Relaxed point defects in Ge3Si13 (P1)

Each is one defect in a periodic cell, named by the atoms that it adds and removes. Nearby atoms may have rearranged, and its site needn't be the most stable one. Unless it was free, the lattice is the bulk crystal's, which may come from another functional.

One interstitial Li atom (Ge12LiSi52), relaxed in r2SCAN with the lattice free:
65
Lattice="-3.3504 1.1025 9.6208 -5.6175 10.1841 -0.0157 -14.56 -7.9772 19.2293" pbc="T T T"
Si -2.248 0.979 3.01
Ge -5.637 7.234 3.448
Si -7.908 7.487 4.195
Si -5.614 3.55 4.635
Si -4.47 5.604 4.767
Si -5.612 -0.102 5.843
Si -4.487 1.967 5.973
Si -7.868 8.235 6.434
Si -4.473 -1.679 7.177
Si -7.828 4.531 7.622
Si -6.765 6.623 7.748
Si -4.535 2.726 8.198
Ge -10.085 4.76 8.393
Si -7.826 0.886 8.81
Si -6.731 2.962 8.996
Si -10.1 9.162 9.417
Ge -10.074 1.11 9.602
Ge -3.392 1.153 9.568
Ge -7.858 -2.874 10.051
Ge -6.72 -0.712 10.212
Si -10.12 5.445 10.684
Si -9.047 7.515 10.774
Si -6.719 3.655 11.263
Si -12.334 5.72 11.426
Si -10.087 1.845 11.891
Si -8.949 3.905 12.02
Si -6.724 0.015 12.497
Si -12.326 2.094 12.615
Ge -10.093 -1.837 13.057
Si -8.952 0.272 13.222
Si -12.331 6.484 13.659
Si -12.359 -1.605 13.821
Si -15.7 4.653 14.246
Si -14.566 6.714 14.371
Si -12.33 2.826 14.861
Si -11.198 4.899 15
Si -15.697 1.022 15.505
Si -14.567 3.085 15.598
Si -12.327 -0.845 16.055
Si -11.199 1.234 16.195
Ge -14.586 7.508 16.624
Si -14.549 -0.584 16.789
Si -12.292 -4.55 17.244
Si -11.232 -2.457 17.38
Si -14.597 3.782 17.844
Ge -14.543 -4.303 18.027
Si -17.915 2.001 18.414
Si -16.805 4.069 18.604
Si -14.484 0.078 19.038
Ge -17.946 -1.785 19.653
Ge -16.714 0.385 19.789
Si -14.567 -3.585 20.312
Si -13.465 -1.514 20.418
Li -19.048 0.593 20.556
Si -16.813 4.757 20.871
Si -16.791 -3.364 21.052
Si -20.185 2.969 21.503
Si -19.039 5.025 21.624
Si -16.791 1.121 22.118
Si -19.038 1.403 22.897
Si -16.797 -2.595 23.282
Si -16.804 -6.249 24.481
Si -15.666 -4.182 24.624
Si -21.303 2.337 25.804
Ge -19.056 -1.571 26.247
